Relaxed structures: R-3m Bi2Se3(0001) on Pmn21 Cu2MgSiS4(010)

6 cells of Bi2Se3(0001) on 2 of Cu2MgSiS4(010), with [10-10] along [100]; the film is strained by +4.5% and −1.1% in the plane and −1.6% along its normal. The learned potential PET-MAD placed the film on the substrate, for up to three pairs of terminations. DFT then relaxed up to 6 Å on each side of the interface, with the rest of the substrate held and the rest of the film rigid, and the same atoms of each slab alone.

The interface (36 Bi, 24 Cu, 12 Mg, 48 S, 54 Se and 12 Si atoms), relaxed in r2SCAN+rVV10:
186
Lattice="0 7.5068 0 -12.3078 0 0 0 0 60.48" pbc="T T F"
S -11.566 1.722 7.311
S -5.412 1.722 7.311
S -11.565 5.784 7.313
S -5.412 5.784 7.313
Cu -9.486 1.859 8.029
Cu -3.332 1.859 8.029
Cu -9.486 5.642 8.034
Cu -3.332 5.642 8.034
S -8.265 7.505 8.219
S -2.111 7.505 8.219
Si -12.256 0 8.347
Si -6.102 0 8.347
Mg -12.175 3.753 8.543
Mg -6.021 3.753 8.543
S -8.511 3.752 8.695
S -2.358 3.752 8.695
S -11.631 0.004 10.423
S -5.477 0.004 10.423
Mg -9.168 0.002 10.522
Mg -3.014 0.002 10.522
Si -9.186 3.755 10.734
Si -3.032 3.755 10.734
S -11.319 3.755 10.837
S -5.166 3.755 10.837
Cu -12.298 1.832 11.602
Cu -6.144 1.832 11.602
Cu -12.299 5.68 11.599
Cu -6.145 5.68 11.599
S -8.417 2.024 11.728
S -2.263 2.024 11.728
S -8.418 5.487 11.727
S -2.264 5.487 11.727
S -11.506 1.72 13.772
S -5.353 1.72 13.772
S -11.506 5.787 13.772
S -5.353 5.787 13.772
Cu -9.239 1.895 13.875
Cu -3.085 1.895 13.875
Cu -9.239 5.612 13.875
Cu -3.085 5.612 13.875
S -8.243 0 14.689
S -2.09 0 14.689
Si -12.261 0 14.796
Si -6.107 0 14.796
Mg -12.248 3.753 14.94
Mg -6.094 3.753 14.94
S -8.546 3.753 15.035
S -2.392 3.753 15.035
S -11.623 0 16.836
S -5.469 0 16.836
Mg -9.171 0 16.931
Mg -3.017 0 16.931
Si -9.184 3.753 17.075
Si -3.03 3.753 17.075
S -11.32 3.753 17.181
S -5.167 3.753 17.181
Cu -6.162 1.858 17.996
Cu -0.008 1.858 17.996
Cu -6.162 5.648 17.996
Cu -0.008 5.648 17.996
S -8.43 2.034 18.098
S -2.276 2.034 18.098
S -8.43 5.473 18.098
S -2.276 5.473 18.098
S -11.499 1.727 20.147
S -11.5 5.781 20.147
S -5.354 1.725 20.156
S -5.353 5.782 20.156
Cu -9.232 1.904 20.259
Cu -3.087 1.897 20.256
Cu -9.234 5.607 20.258
Cu -3.085 5.607 20.257
S -2.087 0 21.037
Si -12.261 0.001 21.148
S -8.254 0.001 21.062
Si -6.121 0 21.157
Mg -12.273 3.753 21.32
S -8.562 3.757 21.414
Mg -6.101 3.754 21.351
S -2.425 3.752 21.41
S -11.589 0.002 23.197
S -5.463 0 23.211
Mg -9.114 0 23.344
Mg -2.989 0.01 23.295
Si -9.176 3.756 23.476
Si -3.015 3.758 23.48
S -11.345 3.751 23.597
S -5.182 3.758 23.642
Cu -6.373 1.906 23.939
Cu -0.21 1.894 23.923
Cu -6.38 5.605 23.944
Cu -0.203 5.608 23.915
S -8.498 2.041 24.526
S -2.333 2.019 24.498
S -8.505 5.468 24.538
S -2.328 5.503 24.482
Se -4.57 0.03 27.213
Se -0.435 0.026 27.211
Se -8.654 0.029 27.305
Se -10.725 3.778 27.258
Se -6.575 3.782 27.26
Se -2.514 3.787 27.359
Bi -8.654 2.509 28.764
Bi -4.564 2.486 28.798
Bi -0.443 2.486 28.791
Bi -10.718 6.238 28.769
Bi -6.591 6.243 28.771
Bi -2.506 6.263 28.757
Se -10.697 1.198 30.677
Se -6.619 1.194 30.686
Se -2.498 1.202 30.695
Se -8.656 4.961 30.672
Se -4.545 4.961 30.675
Se -0.458 4.958 30.67
Bi -10.707 3.638 32.588
Bi -6.605 3.638 32.588
Bi -2.502 3.638 32.588
Bi -8.656 7.392 32.588
Bi -4.553 7.392 32.588
Bi -0.451 7.392 32.588
Se -8.656 2.361 34.109
Se -4.553 2.361 34.109
Se -0.451 2.361 34.109
Se -10.707 6.114 34.109
Se -6.605 6.114 34.109
Se -2.502 6.114 34.109
Se -10.708 1.201 36.83
Se -6.605 1.201 36.83
Se -2.503 1.201 36.83
Se -8.656 4.954 36.83
Se -4.554 4.954 36.83
Se -0.451 4.954 36.83
Bi -10.707 3.676 38.352
Bi -6.605 3.676 38.352
Bi -2.502 3.676 38.352
Bi -8.656 7.429 38.352
Bi -4.554 7.429 38.352
Bi -0.451 7.429 38.352
Se -8.656 2.408 40.257
Se -4.554 2.408 40.257
Se -0.451 2.408 40.257
Se -10.708 6.161 40.257
Se -6.605 6.161 40.257
Se -2.502 6.161 40.257
Bi -10.707 1.136 42.164
Bi -6.605 1.136 42.164
Bi -2.502 1.136 42.164
Bi -8.656 4.889 42.164
Bi -4.553 4.889 42.164
Bi -0.451 4.889 42.164
Se -10.707 3.612 43.686
Se -6.605 3.612 43.686
Se -2.502 3.612 43.686
Se -8.656 7.365 43.686
Se -4.553 7.365 43.686
Se -0.451 7.365 43.686
Se -8.656 2.452 46.406
Se -4.554 2.452 46.406
Se -0.451 2.452 46.406
Se -10.708 6.205 46.406
Se -6.605 6.205 46.406
Se -2.503 6.205 46.406
Bi -10.707 1.173 47.928
Bi -6.605 1.173 47.928
Bi -2.502 1.173 47.928
Bi -8.656 4.927 47.928
Bi -4.554 4.927 47.928
Bi -0.451 4.927 47.928
Se -10.703 3.619 49.812
Se -6.6 3.619 49.812
Se -2.497 3.619 49.812
Se -8.651 7.372 49.812
Se -4.549 7.372 49.812
Se -0.446 7.372 49.812
Bi -8.648 2.315 51.724
Bi -4.545 2.315 51.724
Bi -0.443 2.315 51.724
Bi -10.699 6.068 51.724
Bi -6.596 6.068 51.724
Bi -2.494 6.068 51.724
Se -10.697 1.034 53.222
Se -6.595 1.034 53.222
Se -2.492 1.034 53.222
Se -8.646 4.787 53.222
Se -4.544 4.787 53.222
Se -0.441 4.787 53.222

The strained slab of R-3m Bi2Se3(0001) alone (36 Bi and 54 Se atoms), relaxed in r2SCAN+rVV10:
90
Lattice="0 7.5068 0 -12.3078 0 0 0 0 40.32" pbc="T T F"
Se -8.66 0.034 7.172
Se -4.557 0.033 7.172
Se -0.455 0.034 7.172
Se -10.711 3.787 7.172
Se -6.609 3.787 7.172
Se -2.506 3.787 7.172
Bi -8.66 2.509 8.682
Bi -4.557 2.509 8.682
Bi -0.455 2.509 8.682
Bi -10.712 6.263 8.682
Bi -6.609 6.263 8.682
Bi -2.506 6.263 8.682
Se -10.711 1.201 10.588
Se -6.609 1.201 10.588
Se -2.506 1.201 10.587
Se -8.66 4.955 10.588
Se -4.557 4.955 10.588
Se -0.455 4.955 10.588
Bi -10.711 3.639 12.492
Bi -6.609 3.639 12.492
Bi -2.506 3.639 12.492
Bi -8.66 7.392 12.492
Bi -4.558 7.392 12.492
Bi -0.455 7.392 12.492
Se -8.66 2.362 14.014
Se -4.558 2.362 14.014
Se -0.455 2.362 14.014
Se -10.711 6.115 14.014
Se -6.609 6.115 14.014
Se -2.506 6.115 14.014
Se -10.712 1.202 16.734
Se -6.609 1.202 16.734
Se -2.507 1.202 16.734
Se -8.661 4.955 16.734
Se -4.558 4.955 16.734
Se -0.456 4.955 16.734
Bi -10.712 3.676 18.256
Bi -6.609 3.676 18.256
Bi -2.506 3.676 18.256
Bi -8.66 7.43 18.256
Bi -4.558 7.43 18.256
Bi -0.455 7.43 18.256
Se -8.66 2.408 20.162
Se -4.558 2.408 20.162
Se -0.455 2.408 20.162
Se -10.712 6.162 20.162
Se -6.609 6.162 20.162
Se -2.507 6.162 20.162
Bi -10.711 1.137 22.068
Bi -6.609 1.137 22.068
Bi -2.506 1.137 22.068
Bi -8.66 4.89 22.068
Bi -4.558 4.89 22.068
Bi -0.455 4.89 22.068
Se -10.711 3.613 23.59
Se -6.609 3.613 23.59
Se -2.506 3.613 23.59
Se -8.66 7.366 23.59
Se -4.558 7.366 23.59
Se -0.455 7.366 23.59
Se -8.661 2.453 26.31
Se -4.558 2.453 26.31
Se -0.456 2.453 26.31
Se -10.712 6.206 26.31
Se -6.609 6.206 26.31
Se -2.507 6.206 26.31
Bi -10.712 1.174 27.832
Bi -6.609 1.174 27.832
Bi -2.506 1.174 27.832
Bi -8.66 4.928 27.832
Bi -4.558 4.928 27.832
Bi -0.455 4.928 27.832
Se -10.707 3.619 29.716
Se -6.604 3.619 29.716
Se -2.502 3.619 29.716
Se -8.655 7.373 29.716
Se -4.553 7.373 29.716
Se -0.45 7.373 29.716
Bi -8.652 2.316 31.628
Bi -4.549 2.316 31.628
Bi -0.447 2.316 31.628
Bi -10.703 6.069 31.628
Bi -6.601 6.069 31.628
Bi -2.498 6.069 31.628
Se -10.702 1.035 33.126
Se -6.599 1.035 33.126
Se -2.497 1.035 33.126
Se -8.65 4.788 33.126
Se -4.548 4.788 33.126
Se -0.445 4.788 33.126
